Relaxed structures from a DFT study of Ga on Se's site in free-standing monolayer GaSe

They can include metastable forms and reference structures, such as a clean host or a free molecule. Learned potentials proposed many of the starting structures, and made any amorphous part.

A slab (Ga73Se71, charge -1), relaxed in HSE06:
144
Lattice="22.6561 0 0 -11.328 19.6207 0 0 0 21" pbc="T T F"
Se 3.772 2.173 8.101
Se 7.55 2.179 8.08
Se 11.327 2.175 8.062
Se 15.104 2.179 8.08
Se 18.883 2.173 8.101
Se 5.65 5.442 8.096
Se 9.436 5.449 8.062
Se 13.219 5.449 8.061
Se 17.005 5.442 8.097
Se -1.88 5.45 8.099
Se 1.88 5.451 8.101
Se -3.775 8.72 8.081
Se -0.001 8.701 8.12
Se 3.774 8.72 8.08
Se 7.549 8.718 8.062
Se 11.327 8.72 8.055
Se 15.106 8.718 8.061
Se -5.66 11.993 8.061
Se -1.887 11.987 8.077
Se 1.885 11.987 8.077
Se 5.659 11.992 8.062
Se 9.44 11.994 8.061
Se 13.215 11.994 8.061
Se -7.552 15.262 8.081
Se -3.778 15.264 8.077
Se -0.001 15.26 8.075
Se 3.777 15.264 8.077
Se 7.551 15.262 8.08
Se 11.328 15.276 8.097
Se -9.436 18.538 8.099
Se -5.681 18.54 8.12
Se -1.892 18.53 8.077
Se 1.891 18.53 8.077
Se 5.68 18.54 8.12
Se 9.435 18.537 8.101
Se -0.001 2.18 8.375
Ga 7.55 0.004 9.24
Ga 11.327 0 9.223
Ga 15.105 0.004 9.24
Ga 5.651 3.253 9.248
Ga 9.441 3.268 9.216
Ga 13.214 3.268 9.216
Ga 17.005 3.252 9.248
Ga -3.754 6.536 9.248
Ga 3.755 6.537 9.248
Ga 7.545 6.536 9.22
Ga 11.328 6.539 9.208
Ga 15.11 6.536 9.22
Ga -5.664 9.813 9.216
Ga -1.892 9.807 9.24
Ga 1.891 9.807 9.24
Ga 5.662 9.813 9.216
Ga 9.438 9.811 9.208
Ga 13.217 9.811 9.208
Ga -7.55 13.079 9.216
Ga -3.777 13.08 9.223
Ga -0.001 13.079 9.227
Ga 3.775 13.08 9.223
Ga 7.549 13.08 9.216
Ga 11.327 13.088 9.22
Ga -5.669 16.349 9.24
Ga 5.668 16.349 9.24
Ga -9.433 16.372 9.248
Ga -1.889 16.351 9.227
Ga 1.888 16.351 9.227
Ga 9.431 16.37 9.248
Ga 3.748 0.015 9.284
Ga 18.907 0.015 9.284
Ga -0.001 6.508 9.284
Ga 1.978 3.322 9.404
Ga 20.677 3.323 9.404
Ga 11.328 19.516 9.405
Ga 7.561 0.003 11.695
Ga 11.327 -0.001 11.681
Ga 15.094 0.003 11.695
Ga 5.694 3.257 11.705
Ga 9.455 3.269 11.671
Ga 13.2 3.269 11.67
Ga 16.96 3.256 11.705
Ga 7.554 6.542 11.674
Ga 11.328 6.541 11.664
Ga 15.101 6.542 11.674
Ga -3.78 6.573 11.704
Ga 3.78 6.573 11.705
Ga -5.672 9.825 11.67
Ga -1.896 9.817 11.695
Ga 1.895 9.817 11.695
Ga 5.67 9.824 11.671
Ga 9.441 9.81 11.664
Ga 13.214 9.809 11.664
Ga -7.544 13.067 11.67
Ga -3.776 13.081 11.681
Ga -0.001 13.082 11.683
Ga 3.775 13.081 11.681
Ga 7.543 13.067 11.67
Ga 11.327 13.077 11.674
Ga -9.414 16.331 11.705
Ga -5.663 16.341 11.695
Ga -1.887 16.349 11.683
Ga 1.885 16.349 11.683
Ga 5.662 16.34 11.695
Ga 9.412 16.33 11.705
Ga 3.755 0.011 11.752
Ga 18.899 0.011 11.752
Ga -0.001 6.517 11.752
Ga 2.003 3.337 11.882
Ga 20.65 3.338 11.882
Ga 11.328 19.484 11.883
Ga -0.002 2.179 12.421
Se 7.604 2.182 12.846
Se 11.327 2.179 12.832
Se 15.051 2.182 12.845
Se 5.68 5.46 12.834
Se 9.448 5.453 12.821
Se 13.207 5.453 12.821
Se 16.975 5.46 12.833
Se -0.001 8.744 12.843
Se 7.558 8.726 12.821
Se 11.328 8.72 12.816
Se 15.097 8.726 12.821
Se -3.805 8.764 12.844
Se 3.803 8.764 12.846
Se -5.664 11.991 12.832
Se -1.888 12.002 12.838
Se 1.887 12.002 12.838
Se 5.663 11.99 12.832
Se 9.438 11.982 12.821
Se 13.217 11.981 12.821
Se -7.529 15.214 12.845
Se 7.527 15.214 12.845
Se 11.328 15.241 12.833
Se -3.766 15.255 12.839
Se -0.001 15.26 12.836
Se 3.765 15.255 12.838
Se -5.644 18.518 12.843
Se -1.879 18.524 12.839
Se 1.877 18.524 12.838
Se 5.642 18.518 12.843
Se 3.907 2.171 12.943
Se 18.748 2.171 12.943
Se -1.946 5.569 12.944
Se 1.945 5.568 12.943
Se -9.367 18.421 12.945
Se 9.365 18.421 12.943

A slab (Ga73Se71, charge -2, net moment 1 μB), relaxed in HSE06:
144
Lattice="22.6561 0 0 -11.328 19.6207 0 0 0 21" pbc="T T F"
Se 11.328 2.175 7.94
Se 9.434 5.448 7.943
Se 13.222 5.448 7.943
Se 7.547 8.717 7.943
Se 11.328 8.721 7.934
Se 15.11 8.717 7.943
Se -5.659 11.994 7.94
Se 5.66 11.993 7.941
Se 9.441 11.997 7.943
Se 13.215 11.997 7.943
Se 3.749 2.176 8.028
Se 7.544 2.178 7.964
Se 15.112 2.178 7.964
Se 18.907 2.177 8.028
Se -1.871 5.429 8.028
Se 1.871 5.429 8.029
Se 5.644 5.439 7.979
Se 17.012 5.439 7.978
Se -3.769 8.715 7.964
Se 0 8.7 8.003
Se 3.77 8.715 7.964
Se -1.886 11.987 7.959
Se 1.886 11.987 7.959
Se -7.553 15.27 7.964
Se -3.778 15.265 7.958
Se 0 15.261 7.955
Se 3.779 15.265 7.959
Se 7.554 15.269 7.964
Se 11.328 15.284 7.979
Se -5.682 18.542 8.003
Se -1.892 18.531 7.959
Se 1.893 18.531 7.959
Se 5.682 18.542 8.003
Se -9.45 18.557 8.028
Se 9.45 18.557 8.028
Se 0 2.181 8.238
Ga 7.544 0.003 9.125
Ga 11.328 0 9.102
Ga 15.112 0.003 9.125
Ga 5.637 3.25 9.142
Ga 9.436 3.263 9.095
Ga 13.221 3.263 9.095
Ga 17.019 3.251 9.142
Ga -3.745 6.527 9.142
Ga 3.746 6.527 9.142
Ga 7.535 6.53 9.101
Ga 11.328 6.537 9.086
Ga 15.122 6.531 9.101
Ga -5.655 9.811 9.095
Ga -1.886 9.802 9.125
Ga 1.887 9.802 9.125
Ga 5.656 9.811 9.096
Ga 9.437 9.813 9.086
Ga 13.22 9.813 9.086
Ga -7.548 13.088 9.095
Ga -3.775 13.081 9.102
Ga 0 13.078 9.106
Ga 3.776 13.081 9.102
Ga 7.548 13.088 9.096
Ga 11.328 13.101 9.101
Ga -9.436 16.384 9.142
Ga -5.67 16.357 9.125
Ga -1.89 16.352 9.106
Ga 1.89 16.352 9.106
Ga 5.671 16.357 9.125
Ga 9.437 16.384 9.142
Ga 3.75 0.016 9.197
Ga 18.907 0.016 9.197
Ga 0 6.51 9.197
Ga 1.922 3.29 9.388
Ga 20.735 3.29 9.388
Ga 11.329 19.582 9.387
Ga 9.45 3.264 11.55
Ga 13.206 3.264 11.549
Ga 11.328 6.539 11.541
Ga -5.663 9.823 11.549
Ga 5.664 9.823 11.55
Ga 9.439 9.811 11.541
Ga 13.217 9.812 11.541
Ga -7.541 13.076 11.55
Ga 7.542 13.076 11.55
Ga 7.558 0.002 11.58
Ga 11.328 -0.001 11.559
Ga 15.099 0.002 11.581
Ga 5.671 3.248 11.596
Ga 16.985 3.248 11.596
Ga 7.542 6.535 11.556
Ga 15.115 6.535 11.556
Ga -3.76 6.558 11.596
Ga 3.76 6.558 11.596
Ga -1.892 9.815 11.581
Ga 1.892 9.814 11.581
Ga -3.774 13.082 11.559
Ga 0 13.082 11.562
Ga 3.775 13.082 11.559
Ga 11.328 13.093 11.556
Ga -5.662 16.345 11.58
Ga 5.663 16.346 11.58
Ga -9.417 16.356 11.596
Ga -1.886 16.35 11.562
Ga 1.887 16.35 11.562
Ga 9.417 16.356 11.596
Ga 3.761 0.009 11.663
Ga 18.896 0.01 11.663
Ga 0 6.523 11.663
Ga 0.001 0.079 11.889
Ga -1.82 3.231 11.89
Ga 1.821 3.23 11.889
Se 7.606 2.182 12.726
Se 11.328 2.179 12.708
Se 15.051 2.182 12.726
Se 5.679 5.459 12.721
Se 9.448 5.453 12.695
Se 13.209 5.453 12.695
Se 16.978 5.459 12.721
Se 7.558 8.726 12.695
Se 11.328 8.721 12.69
Se 15.099 8.726 12.695
Se -3.804 8.767 12.726
Se 0 8.766 12.739
Se 3.804 8.766 12.726
Se -5.663 11.992 12.708
Se -1.888 12.007 12.717
Se 1.889 12.007 12.717
Se 5.663 11.992 12.708
Se 9.438 11.983 12.695
Se 13.218 11.983 12.695
Se -7.526 15.214 12.726
Se 7.527 15.214 12.726
Se 11.328 15.245 12.721
Se -3.762 15.252 12.717
Se 0 15.261 12.713
Se 3.763 15.252 12.717
Se -5.624 18.508 12.739
Se -1.873 18.524 12.717
Se 1.874 18.524 12.717
Se 5.625 18.508 12.739
Se 3.91 2.162 12.835
Se 18.746 2.162 12.835
Se -1.939 5.576 12.835
Se 1.939 5.575 12.835
Se -9.357 18.424 12.835
Se 9.358 18.425 12.834
Ga 0 2.18 13.066

A slab (Ga73Se71, charge +2, net moment 1 μB), relaxed in rev-vdW-DF2:
144
Lattice="22.7553 0 0 -11.3777 19.7067 0 0 0 21" pbc="T T F"
Se 3.896 2.159 8.01
Se 1.911 5.578 8.026
Se -9.403 18.536 8.006
Se 9.397 18.544 8.022
Se 7.631 2.188 8.106
Se 11.395 2.188 8.137
Se 15.169 2.187 8.143
Se 5.707 5.486 8.121
Se 9.498 5.475 8.122
Se 13.28 5.472 8.142
Se -3.791 8.76 8.143
Se -0.002 8.772 8.15
Se 3.807 8.797 8.11
Se 7.595 8.763 8.117
Se 11.386 8.753 8.129
Se 15.175 8.753 8.142
Se -5.679 12.027 8.136
Se -1.895 12.042 8.139
Se 5.686 12.044 8.12
Se 9.482 12.031 8.117
Se 13.281 12.027 8.122
Se 1.893 12.051 8.132
Se -7.56 15.287 8.105
Se -3.783 15.319 8.126
Se 0 15.327 8.135
Se 3.783 15.325 8.131
Se 7.558 15.294 8.109
Se 11.377 15.304 8.12
Se -5.669 18.6 8.118
Se -1.885 18.607 8.126
Se 1.897 18.611 8.139
Se 5.675 18.606 8.149
Se 18.931 2.163 8.164
Se -1.889 5.514 8.165
Se 17.066 5.474 8.161
Se 0.084 2.138 8.556
Ga 20.765 3.338 9.223
Ga 2.223 3.467 9.195
Ga 11.383 19.323 9.194
Ga 7.609 0.001 9.301
Ga 11.378 -0.001 9.321
Ga 5.759 3.286 9.276
Ga 9.508 3.294 9.312
Ga 13.268 3.291 9.329
Ga 17.011 3.299 9.342
Ga 0.043 6.607 9.325
Ga 3.833 6.628 9.28
Ga 7.616 6.584 9.302
Ga 11.381 6.574 9.319
Ga 15.15 6.58 9.334
Ga 18.921 6.609 9.342
Ga 9.491 9.847 9.309
Ga 13.271 9.847 9.318
Ga -1.904 9.872 9.332
Ga 1.913 9.877 9.316
Ga 5.712 9.867 9.306
Ga 17.058 9.854 9.329
Ga -3.792 13.137 9.321
Ga 0 13.144 9.322
Ga 3.795 13.136 9.314
Ga 7.584 13.109 9.305
Ga 11.379 13.102 9.301
Ga 15.175 13.108 9.311
Ga -5.678 16.4 9.3
Ga -1.893 16.42 9.316
Ga 1.891 16.419 9.322
Ga 5.677 16.395 9.315
Ga 9.449 16.356 9.278
Ga 13.308 16.359 9.274
Ga 7.574 19.649 9.322
Ga -7.565 19.694 9.258
Ga 3.772 19.703 9.332
Ga 0.037 2.167 11.201
Ga 3.772 0.01 11.72
Ga 5.725 3.295 11.744
Ga 2.167 3.525 11.681
Ga 3.839 6.632 11.749
Ga 9.45 16.351 11.748
Ga 13.283 16.385 11.742
Ga 11.307 19.352 11.679
Ga 7.588 0.006 11.758
Ga 11.367 -0.001 11.78
Ga 9.488 3.296 11.772
Ga 13.255 3.293 11.79
Ga 16.985 3.31 11.805
Ga 20.549 3.466 11.764
Ga 0.03 6.602 11.782
Ga 7.612 6.584 11.761
Ga 11.374 6.575 11.779
Ga 15.139 6.586 11.794
Ga 18.899 6.628 11.805
Ga 9.488 9.849 11.769
Ga -1.905 9.877 11.79
Ga 1.911 9.876 11.775
Ga 5.712 9.867 11.765
Ga 13.267 9.852 11.779
Ga 17.049 9.865 11.789
Ga -3.798 13.147 11.78
Ga -0.003 13.147 11.781
Ga 3.794 13.137 11.774
Ga 7.584 13.11 11.764
Ga 11.377 13.105 11.76
Ga 15.163 13.125 11.771
Ga -5.694 16.416 11.758
Ga -1.902 16.425 11.775
Ga 1.887 16.42 11.781
Ga 5.677 16.398 11.774
Ga 3.769 19.702 11.789
Ga 7.573 19.665 11.78
Se 3.779 2.197 12.935
Se 7.582 2.193 12.95
Se 5.693 5.479 12.92
Se -7.589 15.327 12.949
Se 11.375 15.321 12.918
Se -9.494 18.617 12.935
Se -5.724 18.632 12.909
Se 11.368 2.189 12.966
Se 15.148 2.181 12.994
Se 18.942 2.166 12.991
Se -1.887 5.506 12.992
Se 1.929 5.536 12.993
Se 9.48 5.476 12.96
Se 13.264 5.476 12.976
Se 17.051 5.482 12.99
Se -3.797 8.782 12.994
Se 0.004 8.769 12.957
Se 3.809 8.784 12.957
Se 7.59 8.76 12.954
Se 11.376 8.759 12.963
Se 15.163 8.766 12.975
Se 1.895 12.05 12.963
Se 5.69 12.042 12.958
Se 9.482 12.037 12.954
Se 13.271 12.042 12.96
Se -5.694 12.051 12.966
Se -1.9 12.055 12.969
Se -3.805 15.34 12.957
Se -0.009 15.332 12.964
Se 3.787 15.325 12.962
Se 7.572 15.3 12.956
Se -1.913 18.616 12.957
Se 1.885 18.609 12.969
Se 5.683 18.603 12.956
Se 9.445 18.552 12.992

A slab (Ga73Se71, charge +1, net moment 2 μB), relaxed in rev-vdW-DF2:
144
Lattice="22.7553 0 0 -11.3777 19.7067 0 0 0 21" pbc="T T F"
Se 3.855 2.159 8.025
Se 18.901 2.158 8.026
Se -1.9 5.543 8.027
Se 1.901 5.544 8.025
Se -9.424 18.574 8.027
Se 9.424 18.573 8.025
Se 7.609 2.187 8.083
Se 11.377 2.188 8.086
Se 15.146 2.187 8.082
Se 5.691 5.475 8.105
Se 9.485 5.475 8.084
Se 13.271 5.476 8.083
Se 17.065 5.475 8.104
Se -3.802 8.78 8.082
Se 0 8.763 8.113
Se 3.803 8.78 8.083
Se 7.588 8.761 8.084
Se 11.378 8.759 8.085
Se 15.168 8.761 8.084
Se -5.687 12.044 8.086
Se -1.895 12.048 8.09
Se 1.895 12.048 8.09
Se 5.687 12.044 8.087
Se 9.481 12.039 8.084
Se 13.275 12.039 8.084
Se -7.571 15.308 8.083
Se -3.788 15.326 8.09
Se 0 15.328 8.092
Se 3.788 15.326 8.09
Se 7.571 15.308 8.083
Se 11.378 15.325 8.105
Se -5.685 18.61 8.114
Se -1.893 18.609 8.09
Se 1.893 18.609 8.09
Se 5.685 18.61 8.113
Se 0.001 2.19 8.718
Ga 3.797 -0.002 9.277
Ga 7.603 0.002 9.275
Ga 11.378 0 9.272
Ga 15.152 0.002 9.274
Ga 5.728 3.275 9.263
Ga 9.496 3.291 9.27
Ga 13.259 3.291 9.269
Ga 17.028 3.275 9.262
Ga 2.168 3.442 9.258
Ga 20.592 3.439 9.258
Ga -3.804 6.607 9.262
Ga 0.001 6.574 9.276
Ga 3.804 6.607 9.263
Ga 7.601 6.578 9.269
Ga 11.378 6.573 9.268
Ga 15.155 6.578 9.268
Ga -1.907 9.868 9.275
Ga 1.907 9.868 9.275
Ga 5.702 9.862 9.27
Ga 9.485 9.851 9.268
Ga 13.271 9.851 9.268
Ga 17.054 9.863 9.27
Ga -3.793 13.138 9.272
Ga 0 13.141 9.274
Ga 3.793 13.138 9.272
Ga 7.584 13.122 9.27
Ga 11.378 13.119 9.269
Ga 15.172 13.122 9.27
Ga -9.454 16.393 9.263
Ga -5.682 16.406 9.275
Ga -1.893 16.421 9.274
Ga 1.893 16.42 9.274
Ga 5.681 16.406 9.275
Ga 9.454 16.393 9.262
Ga 11.377 19.396 9.259
Ga 7.581 19.703 9.276
Ga -0.001 2.19 11.439
Ga 3.786 0.005 11.744
Ga 7.601 0.002 11.732
Ga 11.378 0 11.732
Ga 15.154 0.003 11.731
Ga 18.97 0.003 11.743
Ga 5.733 3.282 11.73
Ga 9.496 3.292 11.728
Ga 13.258 3.292 11.727
Ga 17.022 3.282 11.729
Ga 2.175 3.445 11.735
Ga 20.579 3.447 11.735
Ga -3.813 6.609 11.729
Ga 0.001 6.561 11.743
Ga 3.812 6.608 11.73
Ga 7.605 6.58 11.725
Ga 11.378 6.574 11.727
Ga 15.151 6.58 11.725
Ga -1.907 9.866 11.731
Ga 1.907 9.866 11.731
Ga 5.703 9.863 11.728
Ga 9.485 9.851 11.727
Ga 13.27 9.851 11.727
Ga 17.052 9.863 11.728
Ga -3.792 13.138 11.732
Ga 0 13.141 11.732
Ga 3.792 13.138 11.732
Ga 7.584 13.121 11.728
Ga 11.377 13.115 11.726
Ga 15.171 13.121 11.728
Ga -9.457 16.385 11.73
Ga -5.683 16.407 11.732
Ga -1.894 16.421 11.732
Ga 1.894 16.421 11.732
Ga 5.683 16.407 11.731
Ga 9.457 16.385 11.73
Ga 11.378 19.384 11.736
Se 7.611 2.19 12.919
Se 11.377 2.189 12.914
Se 15.144 2.19 12.918
Se 5.696 5.478 12.891
Se 9.486 5.477 12.913
Se 13.269 5.477 12.912
Se 17.06 5.478 12.891
Se -3.806 8.781 12.918
Se 0 8.759 12.894
Se 3.805 8.78 12.918
Se 7.59 8.761 12.913
Se 11.377 8.758 12.91
Se 15.166 8.761 12.912
Se -5.689 12.043 12.915
Se -1.895 12.047 12.915
Se 1.895 12.047 12.916
Se 5.688 12.043 12.915
Se 9.481 12.038 12.913
Se 13.274 12.038 12.913
Se -7.572 15.305 12.919
Se -3.789 15.326 12.916
Se 0 15.327 12.914
Se 3.789 15.326 12.915
Se 7.572 15.305 12.918
Se 11.378 15.32 12.892
Se -5.689 18.612 12.895
Se -1.893 18.609 12.916
Se 1.894 18.609 12.915
Se 5.688 18.612 12.894
Se 3.853 2.18 12.975
Se 18.902 2.179 12.973
Se -1.918 5.532 12.973
Se 1.918 5.531 12.975
Se -9.442 18.564 12.974
Se 9.442 18.564 12.975

A slab (Ga73Se71, net moment 1 μB), relaxed in rev-vdW-DF2:
144
Lattice="22.7553 0 0 -11.3777 19.7067 0 0 0 21" pbc="T T F"
Se 18.937 2.186 8.044
Se -1.901 5.504 8.038
Se 11.368 8.755 8.05
Se 15.164 8.759 8.043
Se -5.685 12.047 8.041
Se 13.27 12.04 8.045
Se -9.459 18.598 8.046
Se 3.784 2.174 8.11
Se 7.575 2.187 8.076
Se 11.367 2.187 8.061
Se 15.157 2.191 8.06
Se 1.878 5.474 8.111
Se 5.672 5.465 8.094
Se 9.469 5.471 8.063
Se 13.265 5.473 8.051
Se 17.064 5.475 8.064
Se -3.797 8.774 8.051
Se 0 8.754 8.092
Se 3.786 8.75 8.077
Se 7.576 8.752 8.065
Se -1.891 12.046 8.061
Se 1.898 12.042 8.069
Se 5.683 12.036 8.064
Se 9.476 12.038 8.054
Se -7.576 15.319 8.053
Se -3.787 15.33 8.062
Se 0.005 15.33 8.064
Se 3.796 15.329 8.066
Se 7.582 15.318 8.063
Se 11.377 15.328 8.068
Se -5.692 18.614 8.093
Se -1.896 18.613 8.068
Se 1.9 18.613 8.066
Se 5.699 18.618 8.086
Se 9.468 18.597 8.053
Se -0.055 2.165 8.253
Ga 11.381 0 9.244
Ga 15.171 0.006 9.247
Ga 9.478 3.283 9.245
Ga 13.264 3.287 9.236
Ga 17.057 3.279 9.24
Ga -3.794 6.585 9.231
Ga 11.372 6.568 9.233
Ga 15.162 6.572 9.229
Ga -1.906 9.86 9.244
Ga 5.685 9.851 9.247
Ga 9.477 9.85 9.235
Ga 13.268 9.851 9.224
Ga 17.057 9.861 9.222
Ga -3.793 13.137 9.234
Ga 0.002 13.141 9.244
Ga 3.794 13.141 9.246
Ga 7.582 13.131 9.239
Ga 11.376 13.131 9.232
Ga 15.172 13.128 9.223
Ga -9.469 16.415 9.235
Ga -5.687 16.411 9.245
Ga -1.892 16.422 9.244
Ga 1.9 16.424 9.245
Ga 5.694 16.421 9.248
Ga 9.473 16.42 9.245
Ga 7.591 -0.001 9.256
Ga 18.979 0.014 9.255
Ga 1.892 3.282 9.28
Ga 5.687 3.275 9.271
Ga 20.734 3.359 9.319
Ga -0.031 6.565 9.274
Ga 3.783 6.571 9.272
Ga 7.581 6.567 9.251
Ga 1.898 9.858 9.257
Ga 11.38 19.58 9.318
Ga -7.6 19.683 9.277
Ga 11.388 0 11.703
Ga 15.176 0.009 11.704
Ga 18.998 0.024 11.72
Ga 5.731 3.281 11.73
Ga 9.493 3.285 11.702
Ga 13.263 3.289 11.693
Ga 17.041 3.287 11.7
Ga -3.825 6.63 11.691
Ga -0.025 6.579 11.738
Ga 3.808 6.601 11.731
Ga 7.591 6.573 11.708
Ga 11.374 6.571 11.691
Ga 15.156 6.577 11.685
Ga -1.908 9.868 11.702
Ga 1.901 9.869 11.713
Ga 5.694 9.861 11.705
Ga 9.481 9.851 11.693
Ga 13.267 9.85 11.682
Ga 17.049 9.873 11.678
Ga -3.792 13.137 11.694
Ga 0.004 13.145 11.702
Ga 3.797 13.146 11.704
Ga 7.584 13.129 11.696
Ga 11.377 13.124 11.688
Ga 15.179 13.113 11.68
Ga -9.443 16.364 11.695
Ga -5.679 16.402 11.703
Ga -1.886 16.421 11.702
Ga 1.904 16.426 11.703
Ga 5.699 16.423 11.705
Ga 9.474 16.405 11.705
Ga -7.58 19.678 11.741
Ga -3.772 19.702 11.713
Ga 2.074 3.372 11.761
Ga 20.73 3.454 11.793
Ga 11.473 19.516 11.794
Ga -0.057 2.165 12.3
Se 3.861 2.169 12.946
Se 7.619 2.183 12.903
Se 11.38 2.19 12.882
Se 15.144 2.198 12.882
Se 18.897 2.206 12.928
Se 1.909 5.529 12.942
Se 5.696 5.477 12.898
Se 9.485 5.475 12.881
Se 13.267 5.479 12.871
Se 17.051 5.491 12.861
Se -3.825 8.808 12.876
Se -0.002 8.784 12.885
Se 3.802 8.786 12.904
Se 7.588 8.762 12.883
Se 11.375 8.758 12.87
Se 15.162 8.765 12.863
Se -5.689 12.043 12.872
Se 5.69 12.045 12.884
Se 9.482 12.036 12.874
Se 13.276 12.034 12.864
Se -1.894 12.054 12.88
Se 1.9 12.057 12.888
Se -7.557 15.275 12.879
Se -3.779 15.321 12.88
Se 0.008 15.331 12.883
Se 3.798 15.334 12.884
Se 7.58 15.305 12.886
Se 11.385 15.309 12.866
Se -5.662 18.594 12.887
Se -1.879 18.606 12.887
Se 1.905 18.613 12.883
Se 5.704 18.621 12.872
Se 9.468 18.561 12.927
Se -1.968 5.615 12.959
Se -9.39 18.482 12.962

A slab (Ga73Se71, charge -1), relaxed in rev-vdW-DF2:
144
Lattice="22.7553 0 0 -11.3777 19.7067 0 0 0 21" pbc="T T F"
Se 11.377 2.185 8.034
Se 9.478 5.473 8.034
Se 13.278 5.473 8.034
Se 7.582 8.756 8.034
Se 11.378 8.759 8.027
Se 15.173 8.756 8.034
Se -5.685 12.046 8.033
Se 5.685 12.046 8.033
Se 9.482 12.047 8.034
Se 13.273 12.047 8.035
Se 0 15.328 8.048
Se 3.787 2.183 8.08
Se 7.584 2.188 8.053
Se 15.171 2.189 8.053
Se 18.968 2.183 8.08
Se -1.888 5.473 8.078
Se 1.888 5.472 8.079
Se 5.675 5.465 8.069
Se 17.081 5.466 8.069
Se 0 8.74 8.092
Se -3.791 8.758 8.053
Se 3.791 8.758 8.053
Se -1.894 12.04 8.05
Se 1.894 12.04 8.05
Se -7.584 15.329 8.053
Se -3.794 15.331 8.051
Se 3.794 15.331 8.05
Se 7.585 15.329 8.053
Se 11.378 15.344 8.069
Se -9.479 18.62 8.081
Se -5.706 18.622 8.094
Se -1.9 18.611 8.05
Se 1.9 18.611 8.05
Se 5.706 18.622 8.093
Se 9.48 18.62 8.08
Se 0 2.19 8.335
Ga 7.584 0.004 9.239
Ga 11.378 0 9.222
Ga 15.171 0.004 9.239
Ga 5.675 3.267 9.246
Ga 9.483 3.282 9.215
Ga 13.272 3.282 9.215
Ga 17.079 3.267 9.246
Ga -3.771 6.566 9.246
Ga 3.772 6.566 9.245
Ga 7.578 6.565 9.219
Ga 11.378 6.568 9.207
Ga 15.177 6.565 9.219
Ga -5.688 9.856 9.214
Ga -1.899 9.85 9.239
Ga 1.899 9.85 9.239
Ga 5.688 9.857 9.214
Ga 9.48 9.854 9.206
Ga 13.275 9.854 9.206
Ga -7.582 13.138 9.215
Ga -3.793 13.138 9.222
Ga 0 13.137 9.226
Ga 3.793 13.138 9.222
Ga 7.582 13.137 9.215
Ga 11.378 13.146 9.219
Ga -9.473 16.442 9.246
Ga -5.693 16.421 9.239
Ga -1.897 16.423 9.227
Ga 1.897 16.423 9.226
Ga 5.693 16.422 9.239
Ga 9.473 16.442 9.246
Ga 3.765 0.016 9.284
Ga 18.99 0.015 9.283
Ga 0 6.538 9.281
Ga 1.976 3.331 9.417
Ga 20.78 3.331 9.416
Ga 11.377 19.616 9.419
Ga 7.595 0.003 11.696
Ga 11.378 -0.001 11.681
Ga 15.16 0.003 11.695
Ga 5.725 3.273 11.705
Ga 9.498 3.284 11.671
Ga 13.257 3.284 11.67
Ga 17.031 3.272 11.704
Ga -3.8 6.605 11.704
Ga 3.8 6.605 11.703
Ga 7.588 6.571 11.675
Ga 11.378 6.571 11.664
Ga 15.168 6.571 11.675
Ga -5.697 9.869 11.67
Ga -1.904 9.86 11.695
Ga 1.904 9.86 11.695
Ga 5.697 9.869 11.67
Ga 9.483 9.852 11.664
Ga 13.272 9.852 11.664
Ga -7.576 13.123 11.67
Ga -3.792 13.138 11.681
Ga 0 13.14 11.684
Ga 3.792 13.138 11.681
Ga 7.576 13.123 11.67
Ga 11.378 13.135 11.675
Ga -9.453 16.397 11.704
Ga -5.687 16.412 11.696
Ga -1.894 16.421 11.684
Ga 1.894 16.421 11.684
Ga 5.687 16.412 11.696
Ga 9.454 16.397 11.704
Ga 3.776 0.01 11.754
Ga 18.98 0.009 11.752
Ga 0 6.55 11.751
Ga 2.002 3.346 11.908
Ga 20.753 3.346 11.907
Ga 11.378 19.585 11.911
Ga -0.001 2.19 12.484
Se 9.49 5.477 12.847
Se 13.265 5.477 12.847
Se 7.592 8.765 12.847
Se 11.378 8.759 12.842
Se 15.163 8.764 12.847
Se 9.48 12.034 12.847
Se 13.276 12.034 12.847
Se 7.64 2.192 12.872
Se 11.378 2.189 12.859
Se 15.116 2.193 12.871
Se 5.706 5.484 12.861
Se 17.049 5.484 12.861
Se -3.822 8.804 12.871
Se 0 8.784 12.871
Se 3.823 8.804 12.871
Se -5.688 12.043 12.859
Se 5.688 12.043 12.859
Se -1.896 12.055 12.865
Se 1.896 12.055 12.865
Se -7.56 15.278 12.872
Se -3.782 15.322 12.865
Se 0 15.327 12.862
Se 3.782 15.322 12.865
Se 7.561 15.279 12.871
Se 11.378 15.307 12.861
Se -5.666 18.599 12.872
Se -1.886 18.606 12.865
Se 1.886 18.606 12.865
Se 5.666 18.599 12.871
Se 3.931 2.179 12.973
Se 18.824 2.179 12.971
Se -1.956 5.6 12.971
Se 1.956 5.6 12.971
Se -9.402 18.496 12.972
Se 9.402 18.496 12.973
